Relaxed structures: amorphous Zn38Al32B30 oxide

A learned potential made each cell by melting and quenching, and DFT then relaxed it at 0 K.

A cell of the glass, with its volume free (Al13B13O55Zn16), relaxed in r2SCAN+rVV10:
97
Lattice="10.3238 0 0 0 10.3238 0 0 0 10.3238" pbc="T T T"
B 0.726 8.79 0.077
O 7.183 6.265 0.272
B 6.826 10.309 0.394
O 3.486 2.461 0.514
O 8.918 3.57 0.551
O 9.715 5.958 0.67
Zn 5.751 7.453 0.846
O 0.199 1.878 1.003
Al 8.042 5.025 1.159
O 2.629 0.43 1.327
Zn 9.508 0.315 1.377
B 9.883 3.023 1.399
O 6.289 3.907 1.391
O 0.546 8.492 1.43
B 3.408 1.529 1.503
O 6.397 0.294 1.683
O 2.186 6.237 1.684
Al 0.498 6.689 1.803
Zn 6.115 2.1 2.206
O 10.155 3.606 2.618
O 5.754 8.261 2.627
O 4.097 1.752 2.725
Zn 1.636 9.875 2.651
O 7.869 5.103 2.939
O 8.57 9.958 2.969
Zn 3.329 5.714 3.083
O 4.296 4.046 3.208
Al 6.139 4.524 3.165
Al 6.856 9.554 3.191
O 0.254 0.705 3.444
B 3.613 2.899 3.444
O 10.254 6.342 3.411
O 5.476 6.116 3.69
Al 9.396 4.83 3.787
B 5.896 7.436 3.847
B 9.307 0.448 3.856
O 6.58 2.934 3.909
O 7.298 7.812 4.226
Zn 0.583 2.482 4.294
O 2.55 2.814 4.264
O 1.716 8.87 4.257
O 6.283 0.256 4.59
O 2.767 6.208 4.835
Zn 0.97 7.141 4.78
O 8.754 1.15 4.859
O 5.057 8.141 4.987
O 3.396 0.063 5.092
Al 7.157 1.809 5.086
O 9.777 3.821 5.159
B 2.538 9.339 5.221
B 8.198 7.545 5.261
Al 5.016 9.884 5.579
O 8.54 6.317 5.752
Al 3.843 7.172 5.802
O 8.796 8.68 5.758
O 1.007 1.292 6.089
Zn 2.798 2.059 6.099
O 2.721 8.507 6.346
O 0.558 6.244 6.404
O 7.213 2.644 6.638
O 4.646 1.816 6.709
Zn 2.228 5.355 6.676
B 0.106 0.809 6.924
Zn 9.04 3.411 6.868
B 9.574 6.26 6.914
B 9.162 8.769 7.128
O 4.02 6.223 7.195
O 2.602 3.585 7.347
O 0.05 9.716 7.259
O 5.253 9.692 7.359
O 9.556 1.541 7.733
Al 5.818 2.822 7.656
O 9.377 7.495 7.767
O 9.196 5.137 7.859
O 6.472 7.157 8.039
Zn 1.889 9.125 7.994
O 8.099 9.481 7.952
Al 4.408 0.761 8.174
Al 6.479 8.854 8.306
B 1.899 3.876 8.483
O 5.583 4.319 8.54
Al 5.172 6.034 8.477
O 2.77 0.429 8.592
Al 9.061 0.301 8.905
O 1.834 5.215 8.893
Zn 8.129 6.506 8.977
O 5.58 1.723 9.075
O 1.039 3.047 9.115
Zn 10.252 4.686 9.593
O 1.559 8.104 9.596
Zn 1.76 1.484 9.989
O 4.497 6.629 9.985
O 6.234 9.268 10.03
O 0.011 9.9 9.951
Zn 2.629 6.48 10.137
O 7.982 0.592 10.287
Zn 5.117 3.392 10.255

A cell of the glass, with its volume free (Al14B12O55Zn16), relaxed in r2SCAN+rVV10:
97
Lattice="10.3552 0 0 0 10.3552 0 0 0 10.3552" pbc="T T T"
Al 0.739 0.538 0.14
O 7.213 4.096 0.409
O 8.388 6.584 0.365
O 10.302 4.379 0.68
O 7.107 9.57 0.843
Al 8.649 4.929 0.943
O 10.195 9.668 1.117
O 4.617 2.749 1.222
O 3.422 7.958 1.289
O 0.94 1.766 1.369
Al 3.556 4.185 1.361
Zn 8.139 0.621 1.47
O 4.923 5.282 1.605
Zn 7.596 7.924 1.59
O 1.077 7.717 1.803
B 10.328 8.531 1.888
Al 0.759 3.41 1.972
B 2.398 7.59 2.132
Zn 6.28 3.753 2.163
O 2.228 4.266 2.454
Zn 4.722 6.982 2.511
O 8.443 4.633 2.695
O 9.269 8.116 2.725
O 8.691 1.581 2.884
Zn 0.173 0.941 3.066
O 6.523 7.193 3.164
O 2.85 6.97 3.276
O 0.094 3.159 3.618
Zn 8.673 6.214 3.645
Al 8.589 3.127 3.809
O 6.722 3.138 3.893
O 0.654 9.647 3.896
Zn 1.814 5.501 3.985
O 4.701 1.237 4.147
B 3.553 0.627 4.381
O 2.29 1.209 4.395
O 0.017 6.514 4.513
Al 10.076 8.327 4.637
O 3.432 9.617 4.775
Al 6.078 1.892 4.932
Al 6.419 7.365 4.912
O 7.398 0.83 5.308
Zn 1.139 2.508 5.293
O 6.361 9.057 5.313
O 8.682 9.146 5.299
B 7.512 9.847 5.294
Al 1.737 9.913 5.268
O 1.827 4.265 5.526
O 7.671 6.259 5.471
O 8.638 3.474 5.669
O 5.006 6.977 5.903
O 0.839 8.504 6.117
O 9.961 1.602 6.218
Zn 0.08 5.492 6.181
Zn 4.547 8.91 6.221
B 9.007 2.491 6.535
O 5.483 2.333 6.612
O 1.991 6.225 6.629
B 7.813 5.591 6.692
O 1.662 0.392 6.827
B 2.293 4.848 6.793
O 4.497 0.201 7.246
B 4.538 1.557 7.23
O 3.769 4.661 7.165
O 6.659 4.997 7.22
Al 5.067 5.8 7.162
Zn 10.152 10.288 7.286
O 8.978 5.646 7.41
Al 1.601 7.649 7.511
O 3.426 2.014 7.946
O 8.427 2.424 7.878
O 1.618 4.159 7.906
O 2.998 8.629 7.94
Al 2.835 0.173 8.065
Zn 6.636 3.177 8.053
O 9.184 8.771 8.082
B 7.845 8.951 8.109
O 7.229 10.134 8.156
O 7.073 7.752 8.254
Al 3.262 3.657 8.581
O 5.145 6.519 8.836
B 5.839 7.74 8.888
B 8.772 1.609 9.044
O 0.849 6.98 8.972
Zn 9.27 6.995 9.027
O 10.032 1.078 9.135
O 5.085 3.426 9.303
O 5.323 8.81 9.503
Zn 1.102 5.166 9.609
O 2.212 0.015 9.719
Al 6.44 10.327 9.746
O 5.166 1.119 9.929
Zn 3.336 8.704 9.933
O 7.813 1.458 9.982
O 2.827 4.344 10.145
Zn 5.81 5.223 10.157
B 4.994 2.377 10.311

A cell of the glass, with its volume free (Al13B13O55Zn16), relaxed in r2SCAN+rVV10:
97
Lattice="10.4127 0 0 0 10.4127 0 0 0 10.4127" pbc="T T T"
O 0.716 10.116 0.038
B 7.377 10.063 0.011
Al 9.93 6.246 0.05
Al 3.467 3.12 0.163
O 6.08 9.665 0.248
O 4.596 1.752 0.437
O 4.786 4.34 0.598
Zn 2.307 9.431 0.823
Zn 5.066 7.819 0.883
O 8.312 9.928 0.94
O 10.078 7.667 1.163
Al 9.951 9.433 1.177
Zn 0.322 3.526 1.316
Zn 5.996 2.924 1.399
O 2.2 3.194 1.38
O 9.715 5.16 1.442
O 3.342 6.847 1.491
Zn 4.426 5.293 2.325
O 5.748 6.767 2.343
B 2.302 7.227 2.262
O 2.063 8.579 2.466
O 10.239 10.36 2.619
B 6.981 6.285 2.66
Al 9.861 6.584 2.673
O 8.063 7.107 2.721
O 7.314 2.475 2.765
O 1.4 6.301 2.819
Zn 8.598 0.954 2.855
O 7.116 4.956 2.941
O 4.799 3.242 3.019
O 9.865 2.794 3.078
Zn 2.998 2.964 3.103
Al 8.492 3.966 3.451
Zn 0.776 9.292 3.876
O 9.789 5.25 4.056
O 9.996 7.756 4.126
B 0.244 2.696 4.208
O 1.468 3.372 4.194
Al 1.457 5.185 4.214
O 3.318 5.187 4.235
Al 6.078 3.095 4.257
Zn 8.012 8.361 4.265
O 7.864 10.247 4.255
O 7.727 3.492 5.053
O 1.849 10.346 5.093
O 5.561 1.645 5.176
O 10.251 2.07 5.325
O 5.391 4.473 5.276
Al 6.718 0.355 5.405
B 4.167 5.076 5.354
Al 9.826 6.544 5.487
O 6.689 7.276 5.488
O 2.737 8.185 5.551
O 1.094 5.963 5.775
O 5.686 9.436 5.752
B 2.649 9.505 5.836
B 5.898 8.168 6.129
Zn 6.948 5.254 6.175
Zn 1.321 1.378 6.368
Zn 8.696 2.633 6.469
O 3.794 5.629 6.533
Al 2.48 6.742 6.466
Zn 4.379 1.21 6.633
O 8.772 5.687 6.648
O 9.364 8.02 6.554
O 7.522 0.877 6.94
O 2.841 2.458 6.957
O 3.241 10.051 6.96
O 5.246 7.807 7.367
Zn 10.087 9.4 7.418
O 0.394 0.546 7.856
Al 8.743 6.948 7.924
O 9.445 2.958 8.134
O 2.127 7.326 8.101
B 6.922 0.652 8.15
Zn 3.603 8.65 8.25
O 5.538 0.743 8.317
B 2.825 2.787 8.275
O 6.652 4.797 8.267
B 6.041 7.535 8.504
O 7.337 7.854 8.476
O 3.532 3.793 8.865
B 1.093 6.869 8.907
O 10.245 7.517 8.877
B 7.687 4.668 9.145
O 7.708 0.322 9.234
Zn 4.94 5.109 9.183
O 2.227 2.015 9.291
O 8.586 5.712 9.349
B 9.091 2.888 9.416
Al 0.682 1.151 9.462
O 5.28 7.031 9.533
O 1.133 5.842 9.766
Al 4.872 0.327 9.949
O 7.911 3.494 9.89
O 3.631 9.518 9.945
O 9.975 2.282 10.319

A cell of the glass, with its volume free (Al14B12O55Zn16), relaxed in r2SCAN+rVV10:
97
Lattice="10.3609 0 0 0 10.3609 0 0 0 10.3609" pbc="T T T"
B 0.964 0.425 0.126
B 5 9.195 0.074
O 1.386 7.758 0.458
O 6.996 5.41 0.701
Zn 10.171 2.508 0.93
O 3.411 3.724 1.2
O 3.898 6.568 1.214
Al 3.119 8.171 1.184
O 5.596 2.297 1.306
Zn 0.323 6.328 1.277
O 1.457 0.376 1.377
Zn 7.449 2.417 1.547
O 4.77 9.054 1.53
O 8.847 1.086 1.817
Al 3.369 5.227 2.144
Al 7.616 5.496 2.305
B 8.678 10.179 2.366
Al 4.572 2.923 2.552
O 9.284 6.081 2.57
Zn 6.184 8.337 2.579
O 9.718 9.329 2.617
O 0.106 3.151 2.756
O 1.872 5.9 2.77
O 2.233 8.528 2.759
Al 1.023 9.799 2.788
O 7.395 9.847 2.773
O 7.684 3.804 2.918
O 3.421 1.683 3.202
O 4.52 4.522 3.285
O 6.693 6.646 3.29
Zn 1.56 2.126 3.555
Al 9.03 3.201 3.835
O 5.525 1.875 3.966
Zn 0.783 4.891 4.024
B 4.359 1.173 4.084
Al 2.17 7.334 4.057
Zn 7.038 0.721 4.248
O 1.237 0.353 4.294
Zn 9.154 6.704 4.387
Zn 5.367 5.807 4.462
O 3.849 7.035 4.66
O 8.699 1.695 4.76
O 1.944 3.594 4.807
O 4.125 0.104 4.933
O 0.735 6.697 4.966
O 9.457 4.398 5.056
O 2.372 8.551 5.515
O 6.472 9.832 5.56
Al 2.34 10.348 5.633
B 9.368 1.288 5.928
B 2.664 3.262 5.902
B 3.619 7.805 5.883
O 8.221 7.042 5.976
B 5.147 9.937 6.063
O 2.785 1.906 6.172
O 9.39 0.01 6.4
O 5.704 5.524 6.36
Zn 8.032 8.916 6.358
O 4.602 8.667 6.498
O 10.013 2.249 6.701
Al 9.629 3.989 6.769
O 3.262 4.099 6.759
Zn 1.158 6.699 6.857
Al 7.304 5.901 6.96
O 3.242 6.867 7.031
O 5.06 0.588 7.153
Al 4.232 5.391 7.33
O 2.354 10.327 7.473
O 8.16 4.483 7.562
Al 3.517 1.295 7.68
O 0.446 4.971 7.667
Zn 10.208 0.673 8.217
Zn 3.065 8.607 8.152
O 7.399 8.912 8.23
Zn 6.652 0.316 8.263
O 1.08 7.809 8.42
O 7.001 6.605 8.551
O 8.377 1.169 8.728
B 6.797 7.918 8.903
O 6.507 2.476 9.126
B 0.58 5.017 9.082
O 4.362 5.046 9.057
O 3.738 2.229 9.186
B 7.853 2.254 9.332
Zn 8.13 5.01 9.56
B 0.971 8.343 9.641
O 1.643 4.444 9.658
O 0.54 9.691 9.697
O 0.729 1.608 9.847
Al 3.243 3.873 9.791
O 9.989 5.592 9.892
O 3.629 8.886 9.942
O 5.51 0.077 9.955
O 5.93 8.077 9.978
Al 5.228 1.769 10.077
O 8.53 3.062 10.253
Zn 5.373 6.138 10.356

A cell of the glass, with its volume free (Al13B13O55Zn16), relaxed in r2SCAN+rVV10:
97
Lattice="10.4344 0 0 0 10.4344 0 0 0 10.4344" pbc="T T T"
O 4.88 4.691 0.398
O 8.526 1.473 0.458
O 4.043 1.347 0.815
B 4.596 5.972 0.805
Zn 7.768 3.274 0.856
O 2.587 3.58 0.905
O 3.998 9.42 0.947
O 1.884 7.279 1.146
B 9.633 1.223 1.285
O 0.204 2.171 1.334
Al 4.296 3.226 1.253
O 0.312 5.074 1.344
O 9.99 7.811 1.424
B 4.42 0.105 1.541
O 6.091 2.825 1.671
Al 3.457 7.886 1.65
O 4.54 6.475 2.039
O 9.579 0.189 2.111
Al 0.037 3.591 2.298
Al 0.549 6.624 2.266
Al 9.228 8.994 2.439
O 8.713 3.71 2.538
O 5.12 0.175 2.699
B 5.754 2.955 2.99
O 4.396 3.395 3.02
O 7.698 8.36 2.953
O 3.182 8.44 3.33
Zn 6.03 8.944 3.45
O 9.762 6.002 3.671
Al 8.401 4.842 3.82
O 1.653 6.643 3.766
O 0.886 3.7 3.854
O 6.438 2.636 4.107
O 6.947 5.728 4.055
O 9.928 8.985 4.149
B 2.623 7.574 4.191
Zn 3.032 3.561 4.353
Zn 5.084 0.919 4.545
Zn 8.506 7.542 4.59
O 5.457 7.452 4.712
B 9.878 10.263 4.696
O 0.601 0.566 4.781
Al 0.833 5.365 4.791
B 5.889 6.165 4.796
O 8.68 0.34 5.204
Zn 8.106 2.142 5.298
O 8.724 3.964 5.313
O 5.871 9.817 5.35
O 3.984 2.199 5.379
Zn 0.778 2.384 5.422
O 2.987 7.597 5.52
O 2.3 4.742 5.605
Zn 5.48 3.451 5.779
O 5.299 5.354 5.781
Al 4.554 8.618 5.863
O 10.235 5.671 6.214
Zn 1.593 10.04 6.232
B 9.437 4.463 6.546
Zn 3.444 5.944 6.493
O 8.099 7.727 6.488
Zn 7.531 9.689 6.491
O 3.463 9.933 6.503
O 6.713 2.05 6.705
O 10.297 3.376 6.907
O 1.722 1.628 7.053
O 0.142 9.08 7.056
Zn 3.635 1.44 7.152
Zn 10.008 7.234 7.345
O 8.449 4.845 7.533
Zn 6.648 7.017 7.511
O 5.023 7.981 7.463
B 6.22 2.43 7.918
O 4.962 3.047 7.902
Al 0.662 2.454 8.166
O 3.417 5.695 8.407
Zn 3.722 9.149 8.412
Al 9.951 9.95 8.425
O 8.111 10.021 8.384
O 9.857 1.316 8.567
B 7.928 4.951 8.765
Zn 5.008 4.693 8.874
O 6.726 5.624 8.864
O 4.04 0.516 8.976
O 2.422 7.831 9.018
O 6.897 2.297 9.082
Al 8.207 1.159 9.206
B 3.299 6.8 9.198
O 0.008 6.614 9.281
O 0.918 3.684 9.521
O 2.254 1.855 9.724
O 0.322 9.508 9.847
O 8.607 4.497 9.91
B 3.424 1.153 9.964
Al 10.303 5.07 10.069
O 4.186 6.93 10.283
Al 0.786 7.93 10.295
B 1.879 3.052 10.353

A cell of the glass, with its volume free (Al13B13O55Zn16), relaxed in r2SCAN+rVV10:
97
Lattice="10.3617 0 0 0 10.3617 0 0 0 10.3617" pbc="T T T"
O 0.993 2.352 0.074
Zn 1.896 4.061 0.24
O 8.385 8.48 0.271
O 0.536 0.103 0.456
O 6.933 5.512 0.589
B 2.154 7.198 0.592
Zn 2.369 10.013 0.605
Zn 8.674 4.715 0.678
B 0.574 1.36 0.93
Zn 4.911 1.647 0.939
O 10.01 6.08 0.926
O 6.777 0.605 0.961
Zn 5.328 9.067 1.038
Zn 5.101 4.994 1.102
O 2.03 5.987 1.211
O 4.018 0.008 1.294
O 1.82 8.265 1.357
O 5.431 3.228 1.808
B 0.699 5.669 1.814
Al 8.096 8.556 1.937
O 8.489 3.327 1.997
O 0.79 4.274 1.996
B 7.425 0.643 2.145
O 0.255 1.596 2.306
O 8.566 10.239 2.347
O 6.441 8.365 2.368
O 4.783 6.155 2.632
Al 6.885 3.136 2.69
Al 10.065 3.23 2.805
Al 1.554 7.937 3.125
O 7.008 1.409 3.205
O 0.476 6.432 3.151
O 9.011 7.863 3.185
Al 9.972 0.244 3.388
B 9.416 6.615 3.411
Zn 6.42 6.866 3.563
B 3.861 6.258 3.658
O 0.834 9.411 3.706
O 8.52 5.666 3.784
O 3.028 7.344 3.776
O 3.443 2.321 4.186
O 6.903 3.561 4.416
O 9.876 3.502 4.492
O 3.957 5.373 4.713
O 9.188 0.977 4.779
B 2.727 1.407 4.819
Zn 4.585 3.59 4.913
Al 7.544 1.717 4.994
Al 8.424 4.374 5.112
O 3.174 0.111 5.164
O 1.358 1.535 5.178
O 6.353 6.994 5.467
Zn 1.3 9.902 5.587
O 6.202 0.864 5.764
Al 10.191 2.29 5.873
Zn 4.531 9.444 5.952
O 8.344 2.782 6.286
Zn 4.618 6.367 6.258
O 9.009 8.222 6.257
O 8.609 5.483 6.484
Al 7.764 7.063 6.507
B 5.337 1.418 6.65
O 4.931 2.704 6.711
O 0.957 8.672 6.928
O 0.391 3.799 6.959
O 4.105 8.023 7.085
B 9.939 8.351 7.311
O 10.347 1.143 7.402
O 4.771 0.462 7.517
O 3.9 5.13 7.557
Al 9.866 5.274 7.836
B 1.449 3.881 7.855
O 2.455 2.967 7.972
Zn 2.517 8.562 7.996
B 9.347 0.427 8.051
Zn 7.722 2.926 8.146
O 10.037 7.061 8.142
O 7.018 7.023 8.21
Al 4.346 3.499 8.34
O 9.422 9.442 8.261
B 4.015 0.764 8.64
O 8.268 1.086 8.624
O 6.118 3.922 8.643
Zn 1.407 1.421 8.716
O 1.199 4.898 8.765
O 2.863 0.02 8.884
O 8.618 4.663 8.997
B 5.978 7.65 8.979
Al 3.605 5.947 9.051
Al 6.873 5.399 9.2
O 4.373 1.865 9.35
O 5.913 8.914 9.433
O 5.177 6.639 9.469
O 2.581 7.301 9.648
Zn 7.598 9.956 9.671
Zn 9.706 7.431 9.94
O 3.736 4.465 10.038
